Relaxed structures from a DFT study of a free-standing 0.95 nm thick (100) film of Rh (Fm-3m); 5 atomic layers

They can include metastable forms, forms that only their symmetry keeps from distorting, and reference structures, such as a clean host or a free molecule. Many lattices were held, and may come from another functional.

A film (5 Rh atoms), relaxed in PBEsol:
5
Lattice="2.6902 0 0 0 2.6902 0 0 0 22.6" pbc="T T F"
Rh 0 0 7.616
Rh 1.345 1.345 9.403
Rh 0 0 11.3
Rh 1.345 1.345 13.197
Rh 0 0 14.984

A film (5 Rh atoms), relaxed in r2SCAN:
5
Lattice="2.6902 0 0 0 2.6902 0 0 0 22.6" pbc="T T F"
Rh 0 0 7.57
Rh 1.345 1.345 9.382
Rh 0 0 11.3
Rh 1.345 1.345 13.218
Rh 0 0 15.03
